Relaxed point defects in Mg2GeO4 (Fd-3m)

Each is one defect in a periodic cell, named by the atoms that it adds and removes. Nearby atoms may have rearranged, and its site needn't be the most stable one. Unless it was free, the lattice is the bulk crystal's, which may come from another functional.

Al in place of one Ge atom (AlGe11Mg24O48, charge +1, atomic moments summing to 1.8 μB), loosely relaxed in r2SCAN:
84
Lattice="8.2476 -4.1238 4.1238 8.2476 4.1238 -4.1238 4.1238 8.2476 4.1238" pbc="T T T"
O 10.311 2.066 -2.056
Mg 12.368 2.061 -2.057
O 8.248 4.119 -2.072
Mg 10.298 4.133 -2.057
Mg 8.257 6.178 -2.067
O 10.316 6.185 -2.069
Ge 7.211 3.089 -1.033
Al 11.358 7.222 -1.032
O 2.054 0.006 0.011
O 10.302 0.007 0
O 4.118 2.076 0.001
O 8.249 2.052 0.004
Mg 10.311 2.062 0.003
O 12.368 2.068 -0.005
O 6.184 4.131 0
O 10.314 4.115 -0.004
Mg 12.372 4.132 0.015
O 14.431 4.126 0.007
O 8.253 6.192 -0.007
O 12.388 6.181 0.006
Mg 14.427 6.183 0.006
Mg 8.26 8.252 0.006
O 10.316 8.255 0.002
Mg 10.306 10.299 -0.007
O 12.367 10.308 -0.014
Ge 5.158 1.034 1.029
Ge 13.409 1.035 1.03
Ge 9.286 5.152 1.033
Ge 13.408 9.278 1.027
O 10.315 -2.053 2.067
Mg 12.37 -2.052 2.059
O 4.112 0.008 2.072
O 8.25 0.007 2.054
Mg 10.312 0.004 2.06
O 12.368 0 2.065
O 6.192 2.068 2.066
Mg 8.254 2.066 2.066
O 10.302 2.058 2.056
O 14.448 2.066 2.064
O 4.145 4.134 2.052
Mg 6.18 4.132 2.058
O 8.24 4.122 2.065
O 12.381 4.124 2.063
Mg 14.438 4.121 2.064
O 16.508 4.114 2.07
O 6.186 6.19 2.055
O 10.315 6.19 2.07
Mg 12.373 6.172 2.054
O 14.432 6.179 2.062
Mg 10.301 8.242 2.05
O 12.362 8.238 2.055
O 8.25 8.259 2.065
O 16.5 8.254 2.057
O 10.302 10.299 2.057
Ge 7.216 -1.028 3.095
Ge 11.335 3.095 3.091
Ge 7.213 7.221 3.097
Ge 15.464 7.216 3.092
O 8.25 -2.068 4.124
Mg 10.305 -2.053 4.132
O 10.317 0.001 4.113
Mg 12.373 0.017 4.129
O 8.242 2.067 4.119
O 12.382 2.067 4.12
Mg 14.438 2.067 4.119
O 6.196 4.12 4.119
Mg 8.254 4.122 4.121
O 10.302 4.13 4.129
O 14.45 4.121 4.119
O 8.251 6.184 4.134
Mg 10.311 6.183 4.123
O 12.368 6.192 4.117
O 16.499 6.185 4.13
O 10.312 8.243 4.118
Mg 12.369 8.243 4.124
O 18.562 8.241 4.115
Ge 9.284 1.034 5.149
Ge 13.41 5.155 5.15
O 10.318 2.07 6.185
Mg 12.376 2.058 6.17
Mg 10.313 4.126 6.183
O 12.369 4.121 6.185
O 10.302 6.187 6.179
Mg 12.37 4.126 8.239

Al in place of one Ge atom (AlGe25Mg52O104, charge -1), relaxed in r2SCAN:
182
Lattice="12.3713 0 -4.1238 4.1238 -12.3713 0 0 4.1238 -12.3713" pbc="T T T"
Ge 13.407 -7.214 -15.462
O 12.368 -8.252 -14.427
Mg 10.309 -8.245 -14.431
O 10.308 -6.191 -14.442
O 14.446 -6.181 -14.43
O 12.382 -4.118 -14.441
Mg 14.44 -4.124 -14.432
O 10.316 -2.055 -14.431
Mg 12.372 -2.061 -14.433
O 8.252 0.007 -14.445
Mg 10.309 0 -14.434
O 12.367 -0.002 -14.428
Mg 8.247 2.062 -14.434
O 10.302 2.055 -14.439
Ge 11.344 -5.155 -13.404
Ge 7.216 -1.03 -13.406
Ge 11.338 3.092 -13.401
O 10.315 -8.254 -12.377
Mg 4.127 -8.242 -12.367
O 6.18 -8.25 -12.374
Mg 12.37 -8.247 -12.369
O 14.423 -8.246 -12.365
O 4.12 -6.19 -12.375
O 8.251 -6.189 -12.39
O 12.382 -6.191 -12.371
Mg 14.438 -6.184 -12.372
O 6.182 -4.119 -12.392
O 10.313 -4.118 -12.375
O 14.443 -4.126 -12.374
Mg 2.064 -2.061 -12.37
O 4.118 -2.054 -12.379
O 8.253 -2.058 -12.375
Mg 10.306 -2.067 -12.369
O 12.368 -2.054 -12.377
O 2.067 -0.002 -12.376
Mg 4.125 0 -12.372
O 6.18 0.009 -12.371
O 10.314 -0.005 -12.379
Mg 12.37 0.001 -12.371
O 4.13 2.053 -12.371
Mg 6.183 2.063 -12.371
O 8.242 2.064 -12.377
O 12.372 2.054 -12.364
Mg 6.192 -6.179 -12.328
Mg 8.241 -4.13 -12.33
Ge 9.274 -7.212 -11.336
Ge 5.158 -3.096 -11.337
Ge 13.401 -3.096 -11.34
Ge 1.032 1.037 -11.339
Ge 9.276 1.025 -11.339
O 8.251 -8.267 -10.313
O 4.12 -8.249 -10.314
Mg 6.191 -8.204 -10.303
O 12.379 -8.247 -10.315
Mg 14.433 -8.247 -10.311
Mg 4.166 -6.178 -10.303
O 6.174 -6.196 -10.32
O 10.328 -6.189 -10.314
Mg 12.364 -6.184 -10.308
O 14.42 -6.191 -10.31
O 4.104 -4.119 -10.313
O 8.258 -4.113 -10.322
Mg 10.267 -4.129 -10.304
O 12.359 -4.127 -10.307
O 2.053 -2.062 -10.316
Mg 8.241 -2.105 -10.304
O 10.312 -2.058 -10.316
O 6.181 -2.041 -10.314
O 4.124 0.013 -10.316
Mg 6.186 -0.006 -10.309
O 8.244 -0.014 -10.307
O 12.378 0.009 -10.315
O 6.184 2.05 -10.316
O 2.064 2.077 -10.306
Mg 4.122 2.068 -10.308
O 10.314 2.065 -10.305
Ge 11.34 -9.281 -9.279
Al 7.216 -5.154 -9.279
Ge 3.091 -1.026 -9.279
Ge 11.342 -1.028 -9.279
O 14.434 -8.253 -8.253
Mg 8.24 -8.205 -8.253
Mg 10.265 -6.179 -8.255
O 12.356 -6.182 -8.25
Mg 4.165 -4.129 -8.254
Mg 6.191 -2.103 -8.254
O 6.188 -0.011 -8.251
O 4.12 2.074 -8.251
O 12.377 -10.32 -8.243
Mg 14.432 -10.31 -8.248
O 6.181 -8.266 -8.243
O 10.311 -8.25 -8.242
O 4.103 -6.188 -8.244
O 8.257 -6.197 -8.237
O 6.173 -4.112 -8.238
O 10.327 -4.12 -8.245
Mg 12.363 -4.125 -8.25
O 4.12 -2.057 -8.243
O 12.38 -2.063 -8.242
O 8.249 -2.043 -8.245
O 2.054 0.012 -8.243
Mg 8.245 -0.007 -8.249
O 10.307 0.009 -8.242
Mg 2.063 2.07 -8.249
Ge 5.158 -7.211 -7.22
Ge 13.395 -7.214 -7.218
Ge 9.273 -3.097 -7.222
Ge 5.155 1.031 -7.221
Mg 4.125 -10.306 -6.186
O 6.179 -10.317 -6.187
O 10.314 -10.306 -6.178
Mg 12.369 -10.309 -6.186
O 14.425 -10.315 -6.193
O 4.116 -8.252 -6.179
O 8.252 -8.25 -6.182
O 12.364 -8.254 -6.18
Mg 10.303 -8.244 -6.189
O 6.181 -6.189 -6.166
Mg 8.24 -6.179 -6.228
O 10.312 -6.191 -6.183
O 14.434 -6.18 -6.181
O 4.12 -4.117 -6.183
Mg 6.191 -4.13 -6.229
O 8.249 -4.121 -6.167
O 12.379 -4.117 -6.188
O 2.064 -2.053 -6.18
Mg 4.126 -2.064 -6.192
O 6.179 -2.058 -6.183
O 10.313 -2.056 -6.181
Mg 12.368 -2.062 -6.187
Mg 2.062 0.002 -6.185
O 4.117 -0.002 -6.179
O 8.253 0.01 -6.187
Mg 10.308 -0.002 -6.187
O 12.364 -0.005 -6.181
Ge 7.215 -9.279 -5.151
Ge 15.462 -9.277 -5.157
Ge 3.089 -5.154 -5.155
Ge 11.342 -5.154 -5.153
Ge 7.216 -1.028 -5.153
O 4.118 -10.302 -4.127
O 8.252 -10.316 -4.112
Mg 10.309 -10.308 -4.123
O 12.368 -10.304 -4.128
O 10.315 -8.253 -4.126
Mg 4.123 -8.244 -4.125
O 6.178 -8.246 -4.112
Mg 12.371 -8.247 -4.124
O 14.424 -8.24 -4.123
O 4.123 -6.19 -4.116
Mg 6.186 -6.184 -4.13
O 8.243 -6.182 -4.136
O 12.379 -6.19 -4.116
O 2.05 -4.118 -4.118
O 6.188 -4.126 -4.139
Mg 8.245 -4.125 -4.132
O 10.307 -4.117 -4.115
Mg 2.061 -2.061 -4.125
O 4.115 -2.055 -4.13
O 8.253 -2.063 -4.115
Mg 10.308 -2.062 -4.127
O 12.364 -2.056 -4.13
O 2.066 -0.003 -4.126
Mg 4.123 0.001 -4.124
O 6.179 0.008 -4.115
O 10.314 -0.006 -4.13
Ge 5.155 -11.337 -3.087
Ge 9.274 -7.215 -3.093
Ge 5.155 -3.094 -3.099
Mg 8.246 -10.307 -2.055
O 4.124 -8.24 -2.071
Mg 6.186 -8.248 -2.056
O 8.243 -8.25 -2.051
Mg 4.123 -6.186 -2.062
O 6.179 -6.186 -2.075
Mg 2.06 -4.123 -2.063
O 4.117 -4.128 -2.06
O 2.055 -2.069 -2.07
O 6.19 -2.056 -2.06
O 4.13 0.002 -2.071
O 6.188 -10.305 -2.048
Ge 3.093 -1.032 -1.033
